Relaxed structures: R-3m Sb(0001) on I-42d CaGeN2(110)

5 cells of Sb(0001) on 3 of CaGeN2(110), with [10-10] along [1-10]; the film is strained by +2.5% and −2.1% in the plane and −0.3% along its normal. The learned potential PET-MAD placed the film on the substrate, for up to three pairs of terminations. DFT then relaxed up to 6 Å on each side of the interface, with the rest of the substrate held and the rest of the film rigid, and the same atoms of each slab alone.

The interface (Ca30Ge30N60Sb40), relaxed in r2SCAN+rVV10:
160
Lattice="-5.6585 5.2024 0 -4.3451 -10.4047 0 0 0 48" pbc="T T F"
N -5.556 -5.267 7.421
N -5.994 -0.065 7.421
N -0.773 -0.065 7.421
Ca -4.687 -7.963 7.547
Ca -5.125 -2.761 7.547
Ca -5.562 2.442 7.547
Ge -7.168 -5.051 8.056
Ge -7.606 0.151 8.056
Ge -2.385 0.151 8.056
N -8.142 -3.507 8.151
N -2.921 -3.507 8.151
N -3.359 1.696 8.151
N -7.731 -6.071 9.452
N -8.168 -0.868 9.452
N -2.948 -0.868 9.452
Ca -9.875 -5.144 9.648
Ca -4.654 -5.144 9.648
Ca -5.092 0.058 9.648
Ge -7.623 -2.608 9.71
Ge -2.403 -2.608 9.71
Ge -2.841 2.594 9.71
N -5.388 -8.238 9.946
N -5.826 -3.035 9.946
N -6.264 2.167 9.946
N -8.441 -3.062 11.31
N -3.22 -3.062 11.31
N -3.658 2.141 11.31
Ge -4.565 -7.796 11.58
Ca -7.34 -5.18 11.633
Ge -5.003 -2.594 11.58
Ca -7.777 0.023 11.633
Ca -2.557 0.023 11.633
Ge -5.441 2.609 11.58
N -5.146 -6.057 11.892
N -5.584 -0.855 11.892
N -0.363 -0.855 11.892
N -4.938 -8.66 13.203
N -5.376 -3.457 13.203
N -5.814 1.745 13.203
Ge -4.783 -5.202 13.507
Ca -7.612 -2.601 13.507
Ca -2.392 -2.601 13.507
Ge -5.221 0 13.507
Ge 0 0 13.507
Ca -2.829 2.601 13.507
N -8.215 -5.647 13.811
N -2.994 -5.647 13.811
N -3.432 -0.444 13.811
N -5.605 -5.647 15.124
N -6.043 -0.444 15.124
N -0.822 -0.444 15.124
Ca -4.564 -7.804 15.429
Ge -7.393 -5.202 15.429
Ge -2.173 -5.202 15.429
Ca -5.002 -2.601 15.429
Ge -2.61 0 15.429
Ca -5.44 2.601 15.429
N -7.986 -3.457 15.733
N -2.765 -3.457 15.733
N -3.203 1.745 15.733
N -7.767 -6.059 17.046
N -2.546 -6.059 17.046
N -2.984 -0.856 17.046
Ca -4.783 -5.202 17.351
Ge -7.612 -2.601 17.351
Ge -2.392 -2.601 17.351
Ca -5.221 0 17.351
Ca 0 0 17.351
Ge -2.829 2.601 17.351
N -5.386 -8.248 17.655
N -5.824 -3.046 17.655
N -6.261 2.157 17.655
N -8.434 -3.046 18.968
N -3.213 -3.046 18.968
N -3.651 2.157 18.968
Ge -4.564 -7.804 19.272
Ca -7.393 -5.202 19.272
Ca -2.173 -5.202 19.272
Ge -5.002 -2.601 19.272
Ca -2.61 0 19.272
Ge -5.44 2.601 19.272
N -5.157 -6.059 19.576
N -5.595 -0.856 19.576
N -0.374 -0.856 19.576
N -4.926 -8.642 20.895
N -5.345 -3.472 20.91
N -5.824 1.75 20.873
Ca -2.431 -2.668 21.139
Ca -7.523 -2.558 21.145
Ca -7.128 -7.73 21.176
Ge -9.991 -5.181 21.177
Ge -4.792 -5.236 21.222
Ge -5.231 0.016 21.206
N -8.2 -5.581 21.453
N -2.986 -5.603 21.477
N -3.453 -0.522 21.475
N -5.646 -5.806 22.838
N -0.781 -0.339 22.834
N -6.031 -0.358 22.858
Ge -2.603 -0.046 23.049
Ca -4.336 -7.831 23.125
Ge -7.396 -5.186 23.075
Ge -2.195 -5.203 23.123
Ca -4.96 -2.513 23.121
Ca -5.599 2.57 23.127
N -3.344 1.672 23.294
N -7.68 -3.407 23.365
N -2.541 -3.381 23.375
N -2.881 -6.222 24.51
Ge -7.163 -7.684 24.624
N -8.023 -6.112 24.607
N -2.93 -0.78 24.702
Ge -7.545 -2.504 25.008
Ge -2.45 -2.544 25.025
Ca -0.318 -0.197 25.21
Ca -5.102 0.069 25.196
N -5.753 -2.116 25.26
N -5.572 -8.09 25.438
Ca -4.915 -5.769 25.41
N -6.308 2.48 25.556
Sb -4.527 -3.009 26.623
Sb -7.495 -4.206 27.25
Sb -6.233 -8.49 27.468
Sb -5.75 2.542 27.555
Sb -2.835 -5.63 27.999
Sb -9.892 -5.075 28.572
Sb -4.267 -1.03 28.587
Sb -5.327 -6.31 29.197
Sb -2.349 -3.156 29.419
Sb -6.78 -2.287 29.413
Sb -3.52 -8.014 31.501
Sb -7.719 -7.023 31.558
Sb -4.871 -3.898 31.571
Sb -1.971 -0.76 31.602
Sb -6.251 0.283 31.565
Sb -5.85 -8.733 33.077
Sb -2.981 -5.612 33.077
Sb -7.245 -4.571 33.077
Sb -4.375 -1.45 33.077
Sb -5.769 2.712 33.077
Sb -5.346 -6.314 35.33
Sb -9.61 -5.274 35.33
Sb -2.476 -3.193 35.33
Sb -6.74 -2.152 35.33
Sb -3.87 0.969 35.33
Sb -3.484 -8.026 36.816
Sb -7.749 -6.985 36.816
Sb -4.879 -3.864 36.816
Sb -2.009 -0.743 36.816
Sb -6.273 0.298 36.816
Sb -5.908 -8.671 39.148
Sb -3.038 -5.55 39.148
Sb -7.302 -4.51 39.148
Sb -4.432 -1.388 39.148
Sb -5.827 2.774 39.148
Sb -5.439 -6.226 40.643
Sb -9.704 -5.186 40.643
Sb -2.57 -3.105 40.643
Sb -6.834 -2.064 40.643
Sb -3.964 1.057 40.643

The strained slab of R-3m Sb(0001) alone (Sb40), relaxed in r2SCAN+rVV10:
40
Lattice="-5.6585 5.2024 0 -4.3451 -10.4047 0 0 0 25.92" pbc="T T F"
Sb -5.836 -8.736 6.512
Sb -2.966 -5.615 6.512
Sb -7.23 -4.575 6.512
Sb -4.36 -1.453 6.512
Sb -5.755 2.709 6.512
Sb -5.349 -6.298 8.026
Sb -9.613 -5.257 8.026
Sb -2.479 -3.176 8.026
Sb -6.743 -2.136 8.026
Sb -3.874 0.986 8.026
Sb -3.522 -7.985 10.33
Sb -7.786 -6.944 10.33
Sb -4.916 -3.823 10.33
Sb -2.046 -0.702 10.33
Sb -6.31 0.339 10.33
Sb -5.91 -8.662 11.833
Sb -3.04 -5.54 11.833
Sb -7.304 -4.5 11.833
Sb -4.434 -1.378 11.833
Sb -5.829 2.784 11.833
Sb -5.405 -6.243 14.086
Sb -9.669 -5.203 14.086
Sb -2.535 -3.122 14.086
Sb -6.799 -2.081 14.086
Sb -3.929 1.04 14.086
Sb -3.544 -7.955 15.573
Sb -7.808 -6.914 15.573
Sb -4.938 -3.793 15.573
Sb -2.068 -0.671 15.573
Sb -6.333 0.369 15.573
Sb -5.967 -8.6 17.904
Sb -3.097 -5.479 17.904
Sb -7.361 -4.438 17.904
Sb -4.492 -1.317 17.904
Sb -5.886 2.845 17.904
Sb -5.499 -6.155 19.399
Sb -9.763 -5.115 19.399
Sb -2.629 -3.034 19.399
Sb -6.893 -1.993 19.399
Sb -4.024 1.128 19.399
